Relaxed structures: P42/mnm SnO2(110) on P21/c HfO2(11-1)

2 cells of SnO2(110) on 1 of HfO2(11-1), with [001] along [101]; the film is strained by +4.7% and −3.3% in the plane and −1.3% along its normal. The learned potential PET-MAD placed the film on the substrate, for up to three pairs of terminations. DFT then relaxed up to 6 Å on each side of the interface, with the rest of the substrate held and the rest of the film rigid, and the same atoms of each slab alone.

The interface (24 Hf, 96 O and 24 Sn atoms), relaxed in r2SCAN+rVV10:
144
Lattice="6.7011 0 0 3.2166 6.506 0 0 0 51.2" pbc="T T F"
O 4.355 2.137 6.546
O 1.394 1.304 6.992
O 6.086 4.485 7.091
Hf 6.097 2.254 7.442
O 5.948 0.157 7.496
O 3.078 4.288 7.655
Hf 4.458 5.872 7.716
Hf 2.988 2.244 7.977
Hf 7.857 5.16 8.002
O 3.2 0.106 8.5
O 7.709 3.191 8.704
O 4.912 2.403 9.037
O 4.22 6.134 9.677
O 8.156 5.437 10.06
O 2.738 2.02 10.277
Hf 6.169 6.36 10.601
Hf 7.93 3.392 10.84
O 5.993 4.32 10.756
Hf 4.686 2.76 11.03
O 6.627 1.845 11.143
Hf 9.644 6.339 11.307
O 3.189 4.167 11.605
O 4.452 0.744 11.814
O 4.879 6.458 12.185
O 7.72 3.814 12.854
O 4.93 3.023 13.224
O 9.41 6.116 13.433
Hf 2.956 3.932 13.743
O 2.761 1.908 13.883
Hf 4.698 1.02 14.003
Hf 1.467 0.35 14.174
O 6.621 5.967 14.294
Hf 6.426 3.943 14.434
O 6.673 1.759 14.744
O 4.452 4.853 14.952
O 8.363 4.062 15.323
O 4.503 1.417 15.992
O 1.714 0.626 16.363
O 6.194 3.72 16.571
Hf 6.441 1.535 16.881
O 9.462 6.017 17.021
Hf 4.698 5.129 17.141
Hf 8.168 4.459 17.312
O 3.404 3.57 17.432
Hf 3.209 1.546 17.572
O 6.673 5.868 17.882
O 1.235 2.456 18.091
O 5.147 1.665 18.461
O 4.503 5.526 19.13
O 8.418 4.739 19.506
O 2.982 1.319 19.715
Hf 6.442 5.647 20.028
O 6.243 3.626 20.17
Hf 1.483 2.732 20.277
Hf 4.951 2.067 20.456
O 6.884 1.178 20.564
Hf 3.231 5.649 20.726
O 3.438 3.462 21.029
O 4.741 0.047 21.259
O 5.142 5.813 21.593
O 7.999 3.116 22.284
O 5.128 2.388 22.622
O 3.012 5.326 22.904
Hf 3.217 3.218 23.202
Hf 4.98 0.292 23.412
O 3.056 1.204 23.416
Hf 4.936 6.157 23.629
O 6.833 5.241 23.663
Hf 6.716 3.162 23.84
O 6.898 1.091 23.855
O 4.779 3.953 24.625
O 1.847 3.441 24.784
O 4.983 0.383 25.499
O 1.767 0.156 25.645
O 6.612 2.493 26.364
Sn 6.707 0.479 26.711
Sn 4.932 3.804 26.729
Sn 3.396 0.433 26.849
O 3.377 2.445 26.804
Sn 8.366 3.667 26.776
O 6.681 4.913 26.869
O 3.235 4.981 26.862
O 5.094 0.525 28.064
O 1.65 0.588 28.074
O 8.311 3.636 28.797
O 4.99 3.703 28.775
O 6.602 5.734 30.032
Sn 1.683 0.49 30.084
Sn 5.051 0.475 30.086
O 3.361 1.721 30.104
O 6.691 1.729 30.131
Sn 3.306 3.717 30.066
Sn 6.645 3.729 30.081
O 3.252 5.717 30.074
O 4.975 3.731 31.353
O 8.326 3.731 31.353
O 1.692 0.476 32.105
O 5.042 0.476 32.105
Sn 3.367 0.478 33.387
Sn 6.718 0.478 33.387
O 3.316 2.483 33.385
O 6.667 2.483 33.385
Sn 4.975 3.731 33.387
Sn 8.325 3.731 33.387
O 3.283 4.978 33.389
O 6.634 4.978 33.389
O 1.692 0.478 34.669
O 5.042 0.478 34.669
O 4.975 3.729 35.421
O 8.326 3.729 35.421
Sn 1.691 0.478 36.704
Sn 5.042 0.478 36.704
O 3.35 1.725 36.705
O 6.701 1.725 36.705
Sn 3.3 3.731 36.704
Sn 6.651 3.731 36.704
O 3.249 5.737 36.702
O 6.6 5.737 36.702
O 4.975 3.731 37.986
O 8.326 3.731 37.986
O 1.692 0.476 38.738
O 5.042 0.476 38.738
Sn 3.366 0.475 39.959
Sn 6.717 0.475 39.959
O 3.317 2.469 40.003
O 6.667 2.469 40.003
O 3.281 4.988 40.007
O 6.632 4.988 40.007
Sn 4.974 3.728 40.056
Sn 8.325 3.728 40.056
O 1.691 0.478 41.258
O 5.041 0.478 41.258
O 4.974 3.725 42.082
O 8.325 3.725 42.082
Sn 1.688 0.475 43.236
Sn 5.039 0.475 43.236
O 3.341 1.672 43.507
O 6.692 1.672 43.507
Sn 3.296 3.728 43.535
Sn 6.646 3.728 43.535
O 3.253 5.782 43.497
O 6.604 5.782 43.497
O 4.97 3.735 44.65
O 8.321 3.735 44.65

The strained slab of P42/mnm SnO2(110) alone (48 O and 24 Sn atoms), relaxed in r2SCAN+rVV10:
72
Lattice="6.7011 0 0 3.2166 6.506 0 0 0 33.6" pbc="T T F"
O 1.692 0.472 7.196
O 5.042 0.472 7.196
Sn 3.367 0.472 8.312
Sn 6.717 0.473 8.312
O 3.322 2.523 8.364
O 6.673 2.523 8.365
O 3.275 4.928 8.365
O 6.626 4.928 8.366
Sn 4.974 3.725 8.615
Sn 8.325 3.725 8.615
O 1.692 0.473 9.768
O 5.043 0.473 9.768
O 4.975 3.726 10.584
O 8.325 3.726 10.584
Sn 1.691 0.473 11.788
Sn 5.042 0.473 11.788
O 3.349 1.735 11.841
O 6.699 1.735 11.841
O 3.25 5.717 11.84
O 6.601 5.717 11.84
Sn 3.3 3.726 11.887
Sn 6.65 3.726 11.887
O 4.975 3.728 13.108
O 8.326 3.728 13.108
O 1.691 0.472 13.86
O 5.042 0.472 13.86
Sn 3.367 0.474 15.142
Sn 6.718 0.474 15.142
O 3.316 2.48 15.14
O 6.667 2.48 15.14
Sn 4.975 3.727 15.142
Sn 8.325 3.727 15.142
O 3.283 4.974 15.143
O 6.634 4.974 15.143
O 1.692 0.475 16.424
O 5.042 0.475 16.424
O 4.975 3.725 17.176
O 8.326 3.725 17.176
Sn 1.691 0.474 18.458
Sn 5.042 0.474 18.458
O 3.35 1.721 18.46
O 6.701 1.721 18.46
Sn 3.3 3.727 18.458
Sn 6.651 3.727 18.458
O 3.249 5.733 18.456
O 6.6 5.733 18.456
O 4.975 3.728 19.741
O 8.326 3.728 19.741
O 1.691 0.472 20.493
O 5.042 0.472 20.493
Sn 3.366 0.472 21.714
Sn 6.717 0.472 21.714
O 3.316 2.465 21.757
O 6.667 2.465 21.757
Sn 4.974 3.725 21.811
Sn 8.325 3.725 21.811
O 3.281 4.985 21.762
O 6.632 4.985 21.762
O 1.691 0.475 23.013
O 5.041 0.475 23.013
O 4.974 3.721 23.836
O 8.325 3.721 23.836
Sn 1.688 0.472 24.991
Sn 5.039 0.472 24.991
O 3.341 1.669 25.261
O 6.692 1.669 25.261
Sn 3.296 3.725 25.29
Sn 6.646 3.725 25.29
O 3.253 5.778 25.252
O 6.604 5.778 25.252
O 4.97 3.731 26.405
O 8.321 3.731 26.405
